Relaxed structures: P63/mmc BN(0001) on R-3m RbLaO2(10-14)

16 cells of BN(0001) on 3 of RbLaO2(10-14), with [10-10] along [3-2-1-1]; the film is strained by +2.7% and −2.4% in the plane and +0.5% along its normal. The learned potential PET-MAD placed the film on the substrate, for up to three pairs of terminations. DFT then relaxed up to 6 Å on each side of the interface, with the rest of the substrate held and the rest of the film rigid, and the same atoms of each slab alone.

The interface (96 B, 21 La, 96 N, 42 O and 21 Rb atoms), relaxed in r2SCAN+rVV10:
276
Lattice="3.7224 7.7844 0 -7.4447 7.7844 0 0 0 50.4" pbc="T T F"
Rb -3.719 4.903 7.059
Rb 0.004 4.903 7.059
Rb -3.719 12.687 7.059
O -5.585 7.276 7.261
O -1.862 7.276 7.261
O 1.86 7.276 7.261
La -0.002 0.943 7.376
La -3.724 8.727 7.376
La -0.002 8.727 7.376
O -1.861 2.611 7.559
O -5.584 10.395 7.559
O -1.861 10.395 7.559
O 0.003 1.218 9.701
O -3.72 9.002 9.701
O 0.003 9.002 9.701
La -1.864 2.841 9.927
La -5.586 10.625 9.927
La -1.864 10.625 9.927
Rb -5.58 6.656 9.995
Rb -1.858 6.656 9.995
Rb 1.865 6.656 9.995
O -3.722 4.396 10.206
O 0 4.396 10.206
O -3.722 12.181 10.206
O -1.861 2.97 12.418
O -5.583 10.754 12.418
O -1.861 10.754 12.418
Rb 0 0.664 12.656
La -3.722 4.557 12.656
La 0 4.557 12.656
Rb -3.722 8.449 12.656
Rb 0 8.449 12.656
La -3.722 12.341 12.656
O -5.583 6.144 12.894
O -1.861 6.144 12.894
O 1.861 6.144 12.894
O -3.722 4.75 15.106
O 0 4.75 15.106
O -3.722 12.534 15.106
Rb -1.861 2.445 15.344
La -5.583 6.337 15.344
La -1.861 6.337 15.344
La 1.861 6.337 15.344
Rb -5.583 10.229 15.344
Rb -1.861 10.229 15.344
O 0 0.139 15.582
O -3.722 7.923 15.582
O 0 7.924 15.582
O -5.583 6.53 17.793
O -1.861 6.53 17.793
O 1.861 6.53 17.793
La 0 0.332 18.031
Rb -3.722 4.224 18.031
Rb 0 4.224 18.031
La -3.722 8.117 18.031
La 0 8.117 18.031
Rb -3.722 12.009 18.031
O -5.583 9.703 18.269
O -1.861 9.703 18.269
O 1.861 9.703 18.269
O 0.004 0.512 20.492
O -3.719 8.296 20.491
O 0.004 8.296 20.492
Rb -5.579 6.002 20.701
Rb -1.858 5.998 20.707
Rb 1.864 6 20.704
La -1.857 9.859 20.745
La -1.855 2.071 20.753
La -5.579 9.856 20.751
O 0.005 3.696 21.016
O -3.719 11.48 20.994
O 0.009 11.479 21.002
O -1.849 2.288 23.144
O -5.569 10.08 23.14
O -1.856 10.073 23.131
La -3.715 3.927 23.333
La 0.01 3.926 23.343
La -3.713 11.717 23.323
O -1.853 5.378 23.478
O 1.877 5.387 23.47
Rb -3.716 7.779 23.509
Rb -0.007 7.773 23.5
O -1.844 13.171 23.463
Rb -3.724 15.55 23.53
B -1.756 2.166 26.642
N -4.147 11.732 26.629
N -0.887 1.029 26.677
N -1.123 3.461 26.65
B 0.337 3.629 26.713
N -3.454 4.434 26.653
B -1.989 4.604 26.668
N 0.969 4.921 26.718
B 2.426 5.087 26.663
B -4.324 5.572 26.712
B 0.101 6.055 26.735
N -3.682 6.865 26.719
B -2.219 7.024 26.726
N 0.737 7.352 26.718
B 2.199 7.519 26.712
N -6.009 7.838 26.702
B -4.549 8.003 26.715
N -1.591 8.324 26.686
B -0.13 8.492 26.71
B -6.872 8.979 26.695
N -3.915 9.298 26.667
B -2.453 9.467 26.67
N 0.505 9.785 26.669
N -6.243 10.273 26.697
B -4.784 10.436 26.659
N -1.82 10.76 26.696
B -0.363 10.922 26.69
B -2.684 11.901 26.709
N -4.382 14.164 26.717
B -2.921 14.324 26.738
N -1.353 5.891 26.76
N -2.056 13.191 26.78
B -0.959 1.016 29.979
N 0.501 1.182 29.979
N -1.823 2.157 29.976
B 1.14 2.474 29.978
B -1.187 3.45 29.978
N 0.273 3.611 29.977
B -3.513 4.42 29.987
N -2.053 4.588 29.982
B 0.906 4.907 29.982
N 2.366 5.076 29.984
N -4.378 5.559 29.988
B -1.419 5.881 29.984
N 0.04 6.048 29.988
B 3.003 6.368 29.989
B -3.748 6.856 29.988
N -2.288 7.017 29.987
B 0.673 7.343 29.989
N 2.134 7.504 29.984
B -6.073 7.83 29.983
N -4.614 7.995 29.983
B -1.655 8.311 29.983
N -0.195 8.48 29.98
B -3.979 9.289 29.983
N -2.518 9.452 29.978
B 0.44 9.773 29.977
N -4.846 10.427 29.976
B -1.888 10.748 29.975
N -0.427 10.911 29.977
B -4.213 11.722 29.981
N -2.753 11.888 29.981
B -2.117 13.181 29.985
N -2.982 14.32 29.989
N -0.852 0.978 33.25
B -1.719 2.117 33.251
N -1.085 3.411 33.25
B 0.375 3.576 33.251
N -3.411 4.384 33.25
B -1.951 4.549 33.251
N 1.009 4.87 33.25
B -4.278 5.522 33.251
N -1.317 5.843 33.25
B 0.143 6.009 33.251
N -3.644 6.816 33.25
B -2.184 6.982 33.251
N 0.776 7.303 33.25
B 2.236 7.468 33.251
N -5.97 7.79 33.25
B -4.51 7.955 33.251
N -1.55 8.276 33.25
B -0.09 8.441 33.251
B -6.837 8.928 33.251
N -3.877 9.249 33.25
B -2.417 9.414 33.251
N 0.544 9.736 33.25
N -6.203 10.222 33.25
B -4.743 10.387 33.251
N -1.783 10.709 33.25
B -0.323 10.874 33.251
N -4.109 11.682 33.25
B -2.649 11.847 33.251
B -4.976 12.82 33.251
N -2.015 13.141 33.25
N -4.342 14.114 33.25
B -2.882 14.28 33.251
B -0.857 0.98 36.504
N -1.724 2.119 36.505
B -1.09 3.413 36.504
N 0.37 3.578 36.505
B -3.416 4.386 36.504
N -1.957 4.551 36.505
B 1.004 4.872 36.504
N -4.283 5.524 36.505
B -1.323 5.845 36.504
N 0.137 6.011 36.505
B -3.649 6.818 36.504
N -2.189 6.984 36.505
B 0.771 7.305 36.504
N 2.231 7.47 36.505
B -5.976 7.791 36.504
N -4.516 7.957 36.505
B -1.555 8.278 36.504
N -0.095 8.443 36.505
N -6.842 8.93 36.505
B -3.882 9.251 36.504
N -2.422 9.416 36.505
B 0.538 9.738 36.504
B -6.208 10.224 36.504
N -4.748 10.389 36.505
B -1.788 10.711 36.504
N -0.328 10.876 36.505
B -4.114 11.684 36.504
N -2.654 11.849 36.505
N -4.981 12.822 36.505
B -2.021 13.143 36.504
B -4.347 14.116 36.504
N -2.887 14.282 36.505
N -0.834 0.961 39.867
B -1.7 2.099 39.868
N -1.067 3.394 39.867
B 0.394 3.559 39.868
N -3.393 4.367 39.867
B -1.933 4.532 39.868
N 1.027 4.854 39.867
B -4.259 5.505 39.868
N -1.299 5.827 39.867
B 0.161 5.992 39.868
N -3.626 6.8 39.867
B -2.165 6.965 39.868
N 0.795 7.286 39.867
B 2.255 7.451 39.868
N -5.952 7.773 39.867
B -4.492 7.938 39.868
N -1.532 8.259 39.867
B -0.071 8.424 39.868
B -6.818 8.911 39.868
N -3.858 9.232 39.867
B -2.398 9.397 39.868
N 0.562 9.719 39.867
N -6.185 10.205 39.867
B -4.724 10.37 39.868
N -1.764 10.692 39.867
B -0.304 10.857 39.868
N -4.091 11.665 39.867
B -2.63 11.83 39.868
B -4.957 12.803 39.868
N -1.997 13.124 39.867
N -4.324 14.097 39.867
B -2.863 14.263 39.868
B -0.864 0.974 43.218
N -1.73 2.112 43.219
B -1.097 3.406 43.218
N 0.363 3.572 43.219
B -3.423 4.38 43.218
N -1.963 4.545 43.219
B 0.997 4.866 43.218
N -4.29 5.518 43.219
B -1.329 5.839 43.218
N 0.131 6.005 43.219
B -3.656 6.812 43.218
N -2.196 6.978 43.219
B 0.764 7.299 43.218
N 2.225 7.464 43.219
B -5.982 7.785 43.218
N -4.522 7.951 43.219
B -1.562 8.272 43.218
N -0.102 8.437 43.219
N -6.849 8.924 43.219
B -3.888 9.245 43.218
N -2.428 9.41 43.219
B 0.532 9.731 43.218
B -6.215 10.218 43.218
N -4.755 10.383 43.219
B -1.795 10.704 43.218
N -0.335 10.87 43.219
B -4.121 11.678 43.218
N -2.661 11.843 43.219
N -4.987 12.816 43.219
B -2.027 13.137 43.218
B -4.354 14.11 43.218
N -2.894 14.276 43.219

The strained slab of P63/mmc BN(0001) alone (96 B and 96 N atoms), relaxed in r2SCAN+rVV10:
192
Lattice="3.7224 7.7844 0 -7.4447 7.7844 0 0 0 30.24" pbc="T T F"
N -0.866 0.957 6.784
B -1.731 2.095 6.783
N -1.099 3.389 6.784
B 0.362 3.554 6.783
N -3.425 4.362 6.784
B -1.964 4.527 6.783
N 0.995 4.849 6.784
B -4.29 5.501 6.783
N -1.331 5.822 6.784
B 0.13 5.987 6.783
N -3.658 6.795 6.784
B -2.197 6.96 6.783
N 0.763 7.281 6.784
B 2.224 7.446 6.783
N -5.984 7.768 6.784
B -4.523 7.933 6.783
N -1.564 8.254 6.784
B -0.103 8.42 6.783
B -6.85 8.906 6.783
N -3.89 9.227 6.784
B -2.429 9.393 6.783
N 0.53 9.714 6.784
N -6.217 10.201 6.784
B -4.756 10.366 6.783
N -1.796 10.687 6.784
B -0.335 10.852 6.783
N -4.123 11.66 6.784
B -2.662 11.825 6.783
B -4.989 12.798 6.783
N -2.029 13.12 6.784
N -4.355 14.093 6.784
B -2.894 14.258 6.783
B -0.92 0.965 10.12
N 0.539 1.131 10.12
N -1.787 2.104 10.12
B -1.153 3.398 10.12
N 0.307 3.564 10.12
B -3.479 4.371 10.12
N -2.019 4.536 10.12
B 0.941 4.858 10.12
N 2.401 5.023 10.12
N -4.346 5.509 10.12
B -1.386 5.831 10.12
N 0.074 5.996 10.12
B -3.712 6.803 10.12
N -2.252 6.97 10.12
B 0.708 7.29 10.12
N 2.168 7.456 10.12
B -6.039 7.776 10.12
N -4.579 7.942 10.12
B -1.618 8.263 10.12
N -0.158 8.429 10.12
B -3.945 9.236 10.12
N -2.485 9.402 10.12
B 0.475 9.723 10.12
B -6.271 10.209 10.12
N -4.811 10.375 10.12
B -1.851 10.696 10.12
N -0.391 10.862 10.12
B -4.177 11.669 10.12
N -2.718 11.834 10.12
B -2.084 13.128 10.12
B -4.41 14.101 10.12
N -2.95 14.267 10.12
N -0.899 0.968 13.489
B -1.766 2.106 13.489
N -1.132 3.4 13.489
B 0.328 3.566 13.489
N -3.458 4.373 13.489
B -1.999 4.539 13.489
N 0.962 4.86 13.489
B -4.325 5.512 13.489
N -1.365 5.833 13.489
B 0.095 5.998 13.489
N -3.691 6.806 13.489
B -2.231 6.971 13.489
N 0.729 7.293 13.489
B 2.189 7.458 13.489
N -6.018 7.779 13.489
B -4.558 7.944 13.489
N -1.597 8.266 13.489
B -0.137 8.431 13.489
B -6.884 8.917 13.489
N -3.924 9.239 13.489
B -2.464 9.404 13.489
N 0.496 9.725 13.489
N -6.25 10.212 13.489
B -4.79 10.377 13.489
N -1.83 10.698 13.489
B -0.37 10.864 13.489
N -4.156 11.671 13.489
B -2.696 11.836 13.489
B -5.023 12.81 13.489
N -2.063 13.131 13.489
N -4.389 14.104 13.489
B -2.929 14.269 13.489
B -0.905 0.97 16.742
N -1.771 2.108 16.743
B -1.137 3.402 16.742
N 0.323 3.568 16.743
B -3.464 4.375 16.742
N -2.004 4.541 16.743
B 0.957 4.862 16.742
N -4.33 5.514 16.743
B -1.37 5.835 16.742
N 0.09 6 16.743
B -3.696 6.808 16.742
N -2.236 6.973 16.743
B 0.724 7.294 16.742
N 2.184 7.46 16.743
B -6.023 7.781 16.742
N -4.563 7.946 16.743
B -1.602 8.267 16.742
N -0.143 8.433 16.743
N -6.889 8.919 16.743
B -3.929 9.241 16.742
N -2.469 9.406 16.743
B 0.491 9.727 16.742
B -6.255 10.213 16.742
N -4.795 10.379 16.743
B -1.835 10.7 16.742
N -0.375 10.865 16.743
B -4.162 11.673 16.742
N -2.702 11.838 16.743
N -5.028 12.812 16.743
B -2.068 13.133 16.742
B -4.394 14.106 16.742
N -2.934 14.271 16.743
N -0.881 0.951 20.105
B -1.747 2.089 20.106
N -1.114 3.383 20.105
B 0.347 3.549 20.106
N -3.44 4.356 20.105
B -1.98 4.522 20.106
N 0.98 4.843 20.105
B -4.306 5.495 20.106
N -1.346 5.816 20.105
B 0.114 5.981 20.106
N -3.673 6.789 20.105
B -2.212 6.954 20.106
N 0.747 7.276 20.105
B 2.208 7.441 20.106
N -5.999 7.762 20.105
B -4.539 7.927 20.106
N -1.579 8.249 20.105
B -0.119 8.414 20.106
B -6.865 8.9 20.106
N -3.905 9.222 20.105
B -2.445 9.387 20.106
N 0.515 9.708 20.105
N -6.232 10.195 20.105
B -4.771 10.36 20.106
N -1.812 10.681 20.105
B -0.351 10.847 20.106
N -4.138 11.654 20.105
B -2.678 11.819 20.106
B -5.004 12.793 20.106
N -2.044 13.114 20.105
N -4.371 14.087 20.105
B -2.91 14.252 20.106
B -0.911 0.963 23.456
N -1.778 2.102 23.457
B -1.144 3.396 23.456
N 0.316 3.561 23.457
B -3.47 4.369 23.456
N -2.01 4.535 23.457
B 0.95 4.856 23.456
N -4.337 5.508 23.457
B -1.377 5.829 23.456
N 0.083 5.994 23.457
B -3.703 6.802 23.456
N -2.243 6.967 23.457
B 0.717 7.288 23.456
N 2.177 7.454 23.457
B -6.03 7.775 23.456
N -4.569 7.94 23.457
B -1.609 8.261 23.456
N -0.149 8.427 23.457
N -6.896 8.913 23.457
B -3.936 9.234 23.456
N -2.476 9.4 23.457
B 0.485 9.721 23.456
B -6.262 10.207 23.456
N -4.802 10.373 23.457
B -1.842 10.694 23.456
N -0.382 10.859 23.457
B -4.168 11.667 23.456
N -2.708 11.832 23.457
N -5.035 12.805 23.457
B -2.074 13.127 23.456
B -4.401 14.1 23.456
N -2.941 14.265 23.457
